Relaxed structures: Zr3Ru on amorphous Al2O3

The learned potential PET-MAD made the oxide and the electrode by melting and quenching. DFT then relaxed the atoms toward forces of 0.1 eV/Å.

A periodic stack of oxide and electrode (Al58O87Ru15Zr43), relaxed in r2SCAN:
203
Lattice="10.5 0 0 0 10.5 0 0 0 27.7121" pbc="T T T"
Al 9.026 3.892 0.024
Al 3.044 8.875 0.121
O 0.608 6.49 0.153
Al 1.377 2.825 0.255
O 8.492 8.169 0.449
O 3.005 2.112 0.532
O 8.599 2.161 0.539
Al 8.258 9.961 0.462
O 6.109 6.39 0.592
Al 4.433 1.034 0.69
O 8.85 5.728 0.74
O 0.131 3.831 1.059
O 0.753 0.986 1.242
O 2.992 5.71 1.447
Al 4.784 5.429 1.451
Al 7.442 7.092 1.49
Al 10.427 5.483 1.738
O 2.659 8.709 1.775
O 8.087 0.172 2.098
O 5.301 0.994 2.222
Al 8.636 1.869 2.303
O 6.667 8.526 2.32
O 5.128 4.028 2.537
Al 0.725 0.662 2.936
O 7.524 3.09 2.977
O 7.164 6.185 3.012
O 0.942 6.329 2.956
Al 6.385 10.192 2.985
Al 2.717 6.358 3.093
O 4.628 6.443 3.099
Al 5.828 2.421 3.273
O 9.489 4.993 3.281
Al 2.188 9.089 3.37
O 0.369 9.45 3.352
O 10.075 1.894 3.492
Al 7.829 4.716 3.672
Al 6.042 7.545 3.724
O 2.302 0.37 3.792
Al 4.608 4.747 4.145
O 6.696 0.987 4.223
O 5.237 9.219 4.161
O 2.851 4.925 4.316
Al 10.461 5.949 4.438
O 2.707 7.731 4.395
O 4.964 3.07 4.735
Al 10.227 9.099 4.981
Al 10.307 2.804 5.108
O 10.038 7.411 5.202
O 7.013 7.52 5.247
O 0.388 4.506 5.405
O 7.528 4.711 5.435
O 8.724 9.913 5.457
Al 2.141 0.702 5.569
O 4.944 5.893 5.564
Al 7.615 0.887 5.723
O 1.437 2.311 5.656
Al 3.519 6.994 5.849
Al 4.968 9.741 5.812
O 8.777 2.318 5.859
Al 2.146 4.335 5.892
O 3.892 0.691 6.049
O 0.948 9.961 6.04
Al 4.673 2.333 6.302
Al 6.594 6.031 6.315
Al 7.757 8.634 6.49
O 6.526 10.054 6.623
O 4.31 8.348 6.719
O 6.389 2.062 6.788
O 2.376 5.998 6.763
Al 7.655 3.461 6.927
O 3.422 3.46 6.978
O 6.842 7.324 7.618
O 6.401 4.69 7.651
Zr 10.324 9.897 8.006
Al 5.229 7.901 8.364
Zr 6.725 0.618 8.744
Zr 1.968 2.893 8.829
Zr 2.119 6.707 8.814
Zr 4.59 4.488 8.889
Zr 8.244 7.899 9.309
Zr 9.333 2.321 9.45
Zr 7.468 4.635 9.697
Zr 3.123 9.679 9.8
Ru 0.938 0.872 9.938
Ru 0.429 8.5 9.987
Ru 6.032 9.462 10.346
Ru 2.751 4.792 10.57
Zr 10.463 5.498 10.827
Zr 3.791 2.032 10.95
Zr 4.844 7.083 10.937
Zr 9.142 10.316 11.111
Ru 8.774 3.711 11.735
Zr 6.896 1.746 11.769
Zr 1.971 7.688 11.89
Zr 5.672 4.401 12.224
Zr 7.856 6.575 12.195
Zr 0.663 2.706 12.329
Zr 1.552 0.086 12.568
Zr 4.219 9.759 12.707
Zr 6.975 9.392 12.992
Zr 2.821 5.025 13.137
Ru 0.003 5.628 13.477
Zr 9.953 8.348 13.615
Zr 3.771 2.154 13.83
Zr 5.232 7.121 14.096
Zr 8.95 0.879 14.289
Ru 6.336 1.534 14.404
Zr 8.518 3.892 14.578
Ru 7.7 6.392 14.867
Zr 2.23 7.804 14.976
Zr 5.29 4.4 15.345
Zr 1.429 0.559 15.535
Zr 1.707 3.807 15.591
Zr 7.738 8.956 15.789
Zr 4.693 10.033 15.918
Zr 10.186 6.132 16.084
Ru 3.367 5.831 16.427
Ru 0.149 8.713 16.503
Ru 10.148 2.472 16.573
Zr 6.838 1.977 16.832
Ru 4.082 2.063 16.865
Ru 7.266 5.336 17.3
Zr 5.389 7.299 17.453
Ru 2.551 10.059 17.605
Zr 9.444 0.33 17.679
Ru 6.851 9.667 17.976
Zr 2.07 7.233 18.147
Zr 1.801 1.937 18.246
Zr 4.564 4.223 18.317
Zr 8.883 7.626 18.326
Zr 8.851 4.082 18.549
Zr 4.804 0.536 18.939
Al 6.734 5.885 19.718
O 1.891 6.377 20.08
O 9.612 7.586 20.371
O 4.081 3.954 20.532
O 7.983 4.868 20.594
O 5.535 1.432 20.785
Al 3.335 5.59 20.886
O 6.75 7.307 20.892
Al 0.512 6.744 21.119
Al 8.286 8.041 21.498
Al 4.851 2.842 21.712
O 10.498 5.127 21.814
O 7.784 9.649 21.82
Al 6.461 0.264 21.857
O 3.926 6.992 21.905
Al 5.448 7.854 21.989
Al 8.769 5.052 22.154
O 5.055 9.594 22.32
O 2.513 5.065 22.438
O 1.103 7.586 22.562
O 8.855 6.892 22.84
O 3.978 1.756 22.939
O 6.716 1.508 23.079
O 5.457 3.884 23.123
Al 1.008 4.66 23.219
O 8.682 3.776 23.303
Al 2.619 6.738 23.254
O 6.177 7.095 23.427
Al 3.955 10.257 23.574
Al 5.482 5.464 23.928
Al 7.977 2.361 23.973
O 1.142 3.054 23.992
Al 10.237 7.264 24.026
O 2.306 0.402 24.143
Al 2.661 2.151 24.132
Al 5.385 2.087 24.355
O 0.976 6.007 24.398
O 3.131 8.548 24.356
O 3.89 6.075 24.482
O 9.317 1.31 24.632
O 0.018 9.049 24.582
O 5.042 0.3 24.862
Al 7.177 7.486 24.95
O 7.573 9.305 25.016
Al 1.69 9.483 24.955
Al 9.125 10.082 25.182
Al 10.431 2.614 25.279
O 3.868 2.762 25.252
O 6.857 2.435 25.35
O 6.53 5.721 25.366
O 8.986 7.081 25.542
Al 4.092 7.459 25.502
O 5.636 8.133 25.889
O 9.653 3.847 26.126
Al 5.932 9.877 26.088
O 0.917 1.792 26.495
O 1.769 9.616 26.745
O 3.12 7.31 26.943
O 9.572 10.188 26.943
Al 3.831 3.237 26.987
O 2.186 4.15 27.021
Al 6.252 5.209 26.992
Al 7.014 2.179 27.144
O 6.994 0.25 27.212
Al 9.499 6.948 27.241
Al 0.633 0.305 27.38
O 5.285 2.186 27.43
O 4.619 4.752 27.398
O 7.272 3.945 27.471
O 4.403 9.966 27.546
Al 2.242 5.833 27.562

A periodic stack of oxide and electrode (Al58O87Ru15Zr43), relaxed in r2SCAN:
203
Lattice="10.5 0 0 0 10.5 0 0 0 26.9129" pbc="T T T"
O 2.156 1.406 0.243
O 6.989 2.364 0.253
O 6.735 7.404 0.61
Al 8.118 1.065 0.724
O 2.063 9.413 0.925
Al 2.01 7.613 0.994
Al 0.201 9.607 1.046
O 4.946 3.425 1.147
O 0.09 2.963 1.249
Al 6.768 4.032 1.155
O 3.953 7.657 1.153
Al 1.248 4.436 1.441
Al 2.264 0.512 1.719
O 0.208 7.948 1.711
O 2.034 6.149 1.988
O 0.626 0.319 2.349
O 8.439 0.537 2.304
O 10.249 5.08 2.291
O 6.239 5.423 2.295
Al 7.002 6.999 2.405
O 7.778 3.615 2.513
Al 3.927 3.132 2.571
Al 9.515 3.492 2.567
O 3.559 1.317 2.739
O 2.375 3.872 2.709
Al 10.289 6.721 2.893
Al 4.195 7.787 2.895
O 5.909 8.177 3.189
O 8.549 6.989 3.305
Al 9.748 0.7 3.439
Al 2.327 5.434 3.714
Al 6.534 4.361 3.838
O 3.52 9.208 3.767
O 9.743 2.429 3.963
O 4.759 3.71 4.028
Al 4.1 0.403 4.133
O 3.806 6.481 4.061
O 0.931 6.495 4.272
O 5.825 0.26 4.676
O 9.821 10.03 4.665
O 6.537 5.943 4.839
Al 6.147 9.007 4.763
O 7.118 3.115 4.924
Al 8.257 6.521 5.144
O 2.338 4.382 5.228
O 8.978 4.911 5.205
Al 8.892 3.15 5.447
Al 4.963 6.42 5.464
O 7.564 8.401 5.453
O 3.162 0.302 5.624
Al 3.139 8.999 5.614
Al 6.527 1.701 5.726
Al 3.93 3.69 5.827
O 4.829 8.229 5.854
Al 9.126 9.102 5.888
Al 0.76 6.796 5.995
O 9.608 7.38 6.16
O 4.901 2.2 6.262
O 1.757 8.245 6.313
O 8.139 1.593 6.468
O 10.32 2.825 6.608
Al 1.248 3.89 6.6
O 4.596 5.154 6.604
Al 3.637 1.204 7.159
O 2.692 2.933 7.204
O 0.724 5.492 7.181
O 9.491 9.951 7.377
Al 9.629 1.319 7.515
Zr 1.254 9.376 8.321
Zr 5.234 8.807 8.472
Zr 5.077 5.553 8.697
Zr 9.598 6.396 8.696
Ru 3.478 0.127 9.263
Ru 3.167 7.536 9.348
Zr 8.463 9.636 9.328
Zr 2.538 2.5 9.474
Ru 7.175 7.171 9.524
Ru 0.523 0.893 9.691
Zr 9.87 3.255 9.91
Zr 5.662 1.708 9.982
Ru 10.401 8.317 10.446
Ru 8.165 1.483 10.836
Zr 1.629 5.868 10.759
Ru 5.856 9.823 10.917
Zr 7.135 4.812 11.03
Zr 4.88 7.234 11.189
Ru 9.6 5.602 11.295
Zr 4.183 4.2 11.513
Zr 2.336 9.113 11.488
Ru 1.153 3.287 11.752
Zr 10.087 0.161 12.044
Zr 7.703 8.076 12.094
Zr 3.743 1.292 12.499
Zr 6.839 0.762 12.892
Zr 9.206 3.249 12.957
Ru 2.822 7.037 13.106
Ru 6.08 3.385 13.184
Zr 10.445 7.388 13.222
Zr 1.803 4.654 13.757
Zr 5.527 5.934 13.84
Zr 4.721 9.011 13.828
Ru 8.068 5.834 13.858
Zr 1.163 1.848 14.296
Zr 1.539 9.44 14.752
Zr 9.097 0.352 14.927
Zr 4.415 3.557 15.256
Zr 7.756 8.2 15.344
Zr 7.499 3.364 15.545
Zr 9.866 5.648 15.733
Zr 2.807 6.626 15.748
Zr 6.045 0.596 15.89
Zr 3.393 0.69 16.132
Ru 10.139 3.008 16.263
Ru 4.662 8.438 16.412
Ru 0.11 8.328 16.477
Zr 6.338 6.058 16.767
Zr 2.107 3.656 16.976
Zr 0.377 0.665 17.195
Zr 7.923 1.27 17.889
Zr 2.324 8.737 17.997
Zr 5.574 3.094 18.136
Zr 8.948 7.39 18.129
Zr 8.974 4.23 18.398
Zr 1.052 6.005 18.361
Zr 6.092 8.822 18.425
Zr 4.038 5.873 18.655
Al 2.833 1.064 19.029
O 7.19 0.169 19.665
O 1.991 10.057 19.717
O 4.458 1.61 19.834
O 7.813 8.191 19.852
O 4.844 4.167 20.176
O 2.092 2.18 20.294
O 9.769 0.664 20.36
Al 8.873 2.252 20.396
O 10.015 3.65 20.366
O 4.963 9.462 20.384
Al 8.519 9.726 20.501
Al 5.688 0.548 20.558
Al 8.226 6.548 20.702
O 4.833 6.747 20.73
Al 3.66 2.974 20.772
Al 0.66 10.146 20.831
Al 1.056 3.357 21.072
O 10.07 8.803 21.196
Al 5.53 5.281 21.345
O 2.416 4.44 21.422
O 7.272 5.09 21.463
Al 4.522 8.25 21.531
O 6.045 1.244 22.117
O 8.372 2.423 22.161
O 8.064 9.927 22.198
O 8.13 7.269 22.408
O 1.114 10.47 22.548
O 3.941 2.782 22.562
Al 8.198 4.132 22.638
O 3.118 8.482 22.638
O 0.691 2.772 22.741
Al 9.252 8.615 22.823
Al 7.687 0.941 23.033
Al 3.277 4.382 22.95
O 4.851 5.221 23.047
O 5.509 8.501 23.034
Al 1.67 9.034 23.433
O 9.603 4.834 23.471
Al 0.401 1.233 23.558
Al 5.086 1.797 23.563
Al 6.988 7.821 23.662
O 0.247 8.077 23.797
Al 0.532 3.989 24.018
O 4.03 0.486 24.102
O 9.307 0.674 24.08
Al 4.135 9.178 24.072
O 7.308 4.18 24.18
O 2.119 4.826 24.21
O 6.558 0.981 24.465
O 8.251 8.764 24.487
Al 5.688 4.943 24.657
O 6.599 6.601 24.902
O 1.385 1.517 24.958
O 4.995 3.236 25.03
O 2.484 9.389 24.962
Al 8.764 4.55 25.238
O 10.147 3.436 25.471
Al 0.106 7.524 25.505
Al 8.968 10.13 25.546
Al 2.844 0.613 25.608
O 5.129 8.838 25.592
O 9.334 6.311 25.736
O 4.368 5.907 25.843
Al 5.964 10.422 25.781
Al 2.625 5.441 25.853
O 1.648 6.929 26.224
Al 7.701 6.614 26.302
O 10.142 9.002 26.335
O 4.618 0.833 26.531
Al 0.558 2.209 26.586
Al 5.27 2.452 26.612
O 7.483 10.233 26.616
O 7.549 4.875 26.681
Al 5.049 7.405 26.68
O 9.722 0.893 26.775
O 1.954 4.189 26.79

A periodic stack of oxide and electrode (Al58O87Ru15Zr43), relaxed in r2SCAN:
203
Lattice="10.5 0 0 0 10.5 0 0 0 27.5923" pbc="T T T"
O 2.001 9.328 0.015
O 8.331 8.41 0.303
O 6.31 0.076 0.463
O 0.745 1.113 0.639
O 5.746 7.46 0.734
O 8.318 2.171 0.846
Al 6.499 5.899 0.84
Al 9.457 7.189 1.009
Al 6.683 8.893 1.017
Al 2.446 1.232 1.3
Al 9.852 1.754 1.523
O 4.99 4.993 1.532
Al 3.471 6.093 1.48
Al 1.977 8.697 1.659
O 8.037 6.317 1.811
Al 7.152 0.957 1.937
O 0.467 7.693 1.949
O 3.035 2.651 2.157
O 5.941 2.142 2.37
O 2.311 10.329 2.45
Al 4.745 3.359 2.454
O 2.188 5.197 2.465
O 3.213 7.645 2.485
O 8.919 0.72 2.715
O 6.846 9.607 2.663
O 0.139 2.615 2.92
Al 1.056 6.388 3.139
O 10.046 5.56 3.404
Al 8.325 5.955 3.489
Al 2.287 3.513 3.557
Al 9.967 1.174 4.038
O 4.024 4.025 3.985
O 7.998 4.279 4.026
Al 2.247 0.148 4.202
Al 9.919 3.891 4.162
Al 3.516 7.739 4.345
Al 6.769 8.863 4.263
O 7.97 7.445 4.378
O 1.679 7.243 4.548
O 5.337 7.856 4.542
O 2.509 1.821 4.667
O 0.529 10.412 4.704
O 1.146 4.162 4.832
O 3.264 9.461 4.998
O 9.553 2.402 5.164
Al 4.266 4.736 5.548
O 6.872 10.048 5.626
O 3.737 6.435 5.718
O 5.133 2.003 5.754
Al 7.458 4.307 5.76
O 5.919 5.19 5.928
Al 8.517 7.083 6.098
O 10.004 7.991 6.093
Al 3.487 1.996 6.164
O 8.778 5.377 6.17
Al 5.406 7.056 6.218
Al 6.506 1.175 6.306
Al 1.143 7.234 6.253
Al 0.127 9.632 6.328
O 7.549 2.7 6.619
Al 1.384 4.215 6.606
O 3.185 3.761 6.67
O 7.018 7.589 6.847
Al 3.295 9.515 6.845
Al 9.365 2.14 6.942
O 1.654 8.829 6.936
O 9.622 0.353 6.995
O 1.102 5.819 7.24
O 4.744 8.558 7.247
O 3.083 0.708 7.312
O 0.357 3.041 7.359
Al 6.575 9.21 7.591
O 6.568 0.562 7.981
Zr 7.061 2.838 8.982
Zr 4.085 4.255 9.099
Zr 9.098 0.162 9.168
Zr 0.173 5.88 9.434
Zr 10.422 2.919 9.486
Zr 2.757 1.119 9.566
Zr 7.836 7.672 9.823
Zr 4.688 7.756 9.778
Ru 6.023 5.579 10.129
Zr 6.225 10.419 10.189
Ru 8.606 4.564 10.465
Zr 0.954 8.815 10.492
Ru 2.226 3.534 10.611
Ru 4.884 2.181 10.697
Ru 0.412 0.839 11.093
Zr 2.589 5.949 11.359
Zr 8.254 1.971 11.6
Ru 10.04 7.019 11.707
Zr 3.441 9.644 11.892
Zr 5.447 4.022 12.349
Ru 6.023 8.871 12.322
Zr 8.805 9.304 12.37
Zr 0.038 4.385 12.471
Zr 7.544 6.283 12.503
Zr 2.918 2.058 12.895
Zr 4.603 6.99 13.223
Zr 5.802 0.88 13.37
Ru 8.088 3.806 13.46
Zr 0.899 0.13 13.723
Zr 1.345 7.433 13.764
Zr 2.734 4.76 14.432
Zr 8.504 0.876 14.522
Ru 4.732 2.94 14.745
Zr 3.684 9.656 14.943
Zr 8.92 5.839 15.05
Zr 6.719 8.53 14.983
Zr 10.445 3.043 15.544
Zr 9.716 8.774 15.602
Zr 5.933 5.258 15.737
Ru 7.656 2.877 15.783
Ru 3.496 6.695 15.803
Zr 2.814 1.854 16.274
Ru 1.824 8.671 16.529
Zr 5.737 0.604 16.686
Ru 0.555 0.618 16.789
Zr 0.609 5.995 16.931
Ru 5.639 3.349 17.534
Zr 4.954 7.901 17.527
Zr 8.648 0.781 17.563
Zr 3.277 4.602 17.686
Zr 8.612 4.113 17.802
Zr 8.089 7.502 17.795
Zr 2.913 9.971 18.348
Ru 2.661 6.899 18.593
Zr 0.734 2.411 18.679
Zr 0.253 8.726 18.795
Al 4.289 1.919 18.971
O 9.01 2.305 19.163
Zr 5.884 5.217 19.271
Zr 0.516 5.92 20.084
Al 8.187 9.765 20.127
O 2.214 9.706 20.497
Al 8.087 2.378 20.669
O 9.94 9.773 20.745
O 4.764 1.617 20.794
O 2.635 6.736 20.814
O 7.359 0.73 20.939
O 0.757 1.829 20.877
O 4.249 4.423 20.867
O 6.838 3.638 20.966
O 6.585 6.136 21.112
O 4.989 8.979 21.072
Al 3.196 8.402 21.202
Al 0.901 0.129 21.262
Al 5.633 0.195 21.414
Al 9.629 7.963 21.417
Al 5.22 3.165 21.515
O 7.865 8.556 21.491
O 1.347 4.53 21.61
Al 6.287 7.785 21.574
O 9.094 3.441 21.744
Al 2.963 5.23 21.695
O 9.447 6.066 21.739
Al 7.903 5.023 21.77
Al 0.332 3.139 21.995
O 2.881 8.185 22.977
O 0.899 10.279 22.969
O 5.549 0.198 23.174
O 10.288 7.872 23.209
O 5.36 3.132 23.272
O 5.716 7.758 23.294
O 3.075 1.419 23.427
O 3.57 5.499 23.357
O 7.776 5.712 23.487
Al 9.511 6.309 23.626
O 0.509 2.593 23.664
Al 1.306 8.657 23.826
Al 4.095 7.14 23.976
Al 1.558 1.024 24.051
Al 4.632 1.622 24.094
Al 4.679 4.428 24.34
Al 6.837 6.898 24.545
Al 5.495 9.531 24.587
O 10.299 5.2 24.769
O 5.404 5.904 24.993
Al 0.231 3.439 25.213
O 6.96 8.764 25.249
O 1.819 9.806 25.193
O 3.963 3.143 25.285
O 1.677 7.271 25.28
O 4.208 8.39 25.295
O 8.548 6.964 25.419
O 5.009 0.503 25.492
O 1.264 1.688 25.781
Al 8.512 8.709 26.112
O 9.208 3.513 26.169
Al 9.041 5.379 26.215
Al 2.689 8.438 26.196
O 9.796 9.848 26.158
Al 2.677 2.716 26.329
O 1.593 4.163 26.308
Al 1.379 5.965 26.492
Al 0.828 0.021 26.619
O 6.211 2.603 26.75
Al 5.308 1.195 27.058
Al 7.734 3.198 27.133
O 7.513 5.02 27.228
O 10.238 6.155 27.349
O 3.497 1.551 27.482
O 2.693 6.635 27.554

A periodic stack of oxide and electrode (Al58O87Ru15Zr43), relaxed in r2SCAN:
203
Lattice="10.5 0 0 0 10.5 0 0 0 26.9485" pbc="T T T"
O 8.065 3.196 0.135
O 9.092 5.778 0.223
O 8.352 0.456 0.301
Al 5.024 5.128 0.513
O 5.39 3.329 0.72
Al 7.759 6.96 0.686
O 3.257 5.38 0.902
O 6.003 6.503 0.89
Al 2.384 7.448 1.139
O 4.008 8.448 1.114
O 4.801 0.655 1.187
O 0.83 6.29 1.309
Al 3.172 10.107 1.263
Al 0.916 2.01 1.537
Al 7.002 3.171 1.557
O 7.215 8.506 1.649
O 1.672 9.047 1.658
O 1.765 3.453 1.899
Al 8.737 0.723 2.013
O 2.364 1.052 2.006
Al 5.514 8.023 2.027
O 7.191 1.554 2.355
O 9.436 9.683 2.415
Al 2.288 5.07 2.493
O 8.411 6.545 2.483
O 10.148 1.607 2.686
O 6.953 4.416 2.684
Al 10.201 6.143 2.712
Al 5.641 0.75 2.823
O 2.751 6.84 2.87
Al 8.447 8.323 2.93
Al 0.551 9.163 2.97
Al 2.949 2.446 3.131
O 5.47 9.514 3.224
O 3.594 4.139 3.385
O 5.455 6.958 3.578
O 10.19 7.708 3.602
O 4.529 1.769 3.723
O 0.808 5.161 3.682
Al 6.945 5.734 3.804
Al 3.736 7.143 4.286
O 1.021 9.938 4.441
Al 0.296 1.116 4.468
O 1.803 2.083 4.453
O 7.881 8.516 4.578
Al 6.375 9.397 4.769
O 6.501 0.68 4.851
Al 4.34 4.425 4.973
O 9.183 0.852 5.117
O 8.338 5.981 5.095
O 6.051 4.87 5.181
Al 1.416 5.441 5.346
O 3.226 5.762 5.328
O 3.113 8.422 5.303
Al 9.365 7.491 5.427
Al 5.007 1.639 5.521
O 0.654 6.929 5.817
Al 7.779 1.663 5.887
Al 1.323 8.643 5.895
O 3.842 3.073 5.974
O 3.718 0.56 6.136
Al 2.419 1.897 6.158
O 8.744 3.282 6.152
Al 7.577 4.756 6.303
O 10.005 8.931 6.322
O 5.608 8.998 6.277
O 1.195 4.063 6.398
O 0.636 1.298 6.506
O 6.264 2.396 6.563
Al 3.852 9.36 6.729
Al 9.754 0.069 6.857
Al 10.329 3.131 7.138
O 8.08 0.541 7.326
O 2.122 9.217 7.437
Zr 6.688 9.453 8.081
Zr 2.6 3.892 8.209
Zr 5.71 6.228 8.335
Zr 5.837 3.064 8.55
Zr 1.543 0.989 8.853
Zr 8.311 4.496 9.159
Zr 8.555 1.348 9.342
Zr 2.519 8.101 9.292
Ru 0.289 3.046 9.572
Ru 5.077 8.386 9.691
Ru 3.543 5.612 9.769
Zr 8.142 7.416 9.852
Zr 4.96 0.561 10.113
Zr 0.816 5.419 10.628
Zr 10.163 9.621 10.652
Ru 7.421 10.11 10.878
Zr 3.351 3.079 11.265
Zr 6.215 5.455 11.264
Ru 8.944 4.611 11.639
Zr 2.789 9.945 11.709
Zr 7.207 2.528 11.884
Ru 1.13 7.889 11.916
Zr 0.082 1.851 12.104
Zr 3.349 6.288 12.348
Zr 5.89 8.458 12.301
Zr 8.775 7.217 12.586
Zr 5.082 0.744 13.361
Ru 2.488 1.359 13.502
Zr 1.43 4.095 13.467
Zr 8.136 10.377 13.611
Zr 5.085 3.838 13.941
Zr 0.668 9.736 13.944
Ru 5.545 6.337 13.97
Zr 8.487 4.564 14.174
Zr 0.63 6.768 14.405
Zr 3.552 8.601 14.525
Ru 7.309 2.241 14.601
Zr 10.375 1.88 15.151
Zr 7.261 7.809 15.266
Zr 3.216 5.632 15.777
Zr 3.107 2.41 15.851
Ru 0.691 4.346 16.005
Ru 9.878 8.641 16.099
Ru 1.902 0.115 16.271
Zr 5.381 10.147 16.386
Zr 6.331 5.213 16.643
Ru 4.823 7.605 16.664
Ru 7.79 0.091 16.893
Ru 5.656 2.385 16.907
Zr 8.386 2.923 16.99
Zr 9.5 6.122 17.014
Zr 1.792 8.168 16.958
Zr 10.087 0.151 17.882
Zr 1.012 2.872 18.177
Zr 3.315 0.647 18.406
Zr 7.632 8.247 18.371
Zr 4.29 3.551 18.604
Zr 6.618 1.154 18.981
Al 7.79 5.134 19.045
O 9.261 6.31 19.094
O 10.233 0.39 20.044
O 0.059 3.138 20.347
O 2.767 0.153 20.512
Al 9.997 7.122 20.49
O 8.555 8.367 20.454
O 0.932 8.264 20.629
O 7.72 2.145 20.691
Al 1.094 10.008 20.669
Al 9.459 1.82 20.767
Al 3.598 1.879 20.825
O 7.583 4.839 20.755
O 1.109 5.88 20.881
O 5.067 3.451 20.974
Al 1.024 4.185 21.346
O 6.255 7.335 21.405
O 2.56 3.297 21.511
Al 6.781 3.467 21.625
Al 2.121 7.178 21.623
O 3.512 8.391 21.795
Al 7.477 8.625 21.842
Al 3.919 4.27 22.047
O 3.584 5.961 21.959
O 9.345 6.341 21.988
Al 7.534 6.102 22.09
Al 4.765 7.243 22.331
O 7.081 10.186 22.332
Al 3.169 10.041 22.378
O 1.358 10.286 22.416
O 4.066 1.104 22.489
O 9.531 1.308 22.566
O 6.584 4.858 22.923
O 6.678 2.282 23.107
O 0.595 4.481 23.052
Al 7.85 0.962 23.162
Al 10.47 6.167 23.311
O 1.293 7.398 23.337
O 7.736 7.629 23.338
Al 0.384 0.656 23.547
O 4.421 3.722 23.642
Al 5.022 2.055 23.655
O 5.227 6.899 24.027
O 3.305 9.386 24.138
O 1.196 2.026 24.365
Al 5.513 5.108 24.387
Al 0.469 3.645 24.579
Al 1.727 8.559 24.725
Al 6.815 7.484 24.837
O 8.295 0.613 24.874
O 9.834 5.908 24.899
O 0.782 10.105 24.955
O 9.32 3.276 25.05
O 4.982 1.263 25.258
O 6.986 5.578 25.405
O 6.013 9.254 25.432
Al 4.421 10.015 25.358
Al 8.505 4.719 25.848
O 4.415 4.892 25.806
Al 1.674 1.088 25.864
O 1.243 4.618 25.885
O 8.004 8.055 26.148
Al 7.659 9.819 26.052
Al 8.949 1.854 26.189
O 1.615 7.495 26.191
Al 2.842 4.29 26.445
O 2.992 10.436 26.437
O 2.921 2.516 26.454
Al 0.306 6.158 26.457
O 0.261 1.643 26.878
Al 4.534 1.924 26.912
